Relaxed crystal structures

Ta12Al8ON3 (R32), no spin, relaxed in r2SCAN:
{"group": "R32", "cell": {"a": 9.905, "c": 12.146}, "sites": [["Ta", "9d", 0.4217, 0, 0], ["Ta", "9e", 0.8294, 0, 0.5], ["Ta", "18f", 0.0562, 0.1956, 0.1151], ["Al", "6c", 0, 0, 0.3031], ["Al", "18f", 0.0461, 0.594, 0.3986], ["O", "3a", 0, 0, 0], ["N", "9e", 0.2492, 0, 0.5]]}

Ta24Al16SiN8 (R3), no spin, relaxed in r2SCAN:
{"group": "R3", "cell": {"a": 10, "c": 24.724}, "sites": [["Ta", "9b", 0.157, 0.2053, 0.128], ["Ta", "9b", 0.1358, 0.1914, 0.6312], ["Ta", "9b", 0.4931, 0.163, 0.27], ["Ta", "9b", 0.4979, 0.1608, 0.7723], ["Ta", "9b", 0.3338, 0.2507, 0.355], ["Ta", "9b", 0.3332, 0.24, 0.8551], ["Ta", "9b", 0.8439, 0.0519, 0.2532], ["Ta", "9b", 0.8624, 0.0542, 0.7447], ["Al", "3a", 0, 0, 0.0212], ["Al", "3a", 0, 0, 0.5375], ["Al", "3a", 0, 0, 0.3419], ["Al", "3a", 0, 0, 0.8384], ["Al", "9b", 0.2566, 0.8791, 0.2209], ["Al", "9b", 0.2604, 0.8857, 0.7199], ["Al", "9b", 0.2133, 0.9273, 0.3222], ["Al", "9b", 0.2129, 0.9244, 0.8225], ["N", "3a", 0, 0, 0.0926], ["N", "3a", 0, 0, 0.6879], ["N", "9b", 0.655, 0.0842, 0.2717], ["N", "9b", 0.6755, 0.0934, 0.7715], ["Si", "3a", 0, 0, 0.193]]}

Ta12Al8CN3 (R32), no spin, relaxed in r2SCAN:
{"group": "R32", "cell": {"a": 9.931, "c": 12.138}, "sites": [["Ta", "9d", 0.42, 0, 0], ["Ta", "9e", 0.8297, 0, 0.5], ["Ta", "18f", 0.0561, 0.1939, 0.1142], ["Al", "6c", 0, 0, 0.3041], ["Al", "18f", 0.0472, 0.5948, 0.3988], ["C", "3a", 0, 0, 0], ["N", "9e", 0.2481, 0, 0.5]]}

Ta3Al2N (P4132), relaxed in PBEsol:
{"group": "P4_132", "cell": {"a": 6.977}, "sites": [["Ta", "12d", 0.125, 0.2049, 0.4549], ["Al", "8c", 0.0704, 0.0704, 0.0704], ["N", "4a", 0.375, 0.375, 0.375]]}
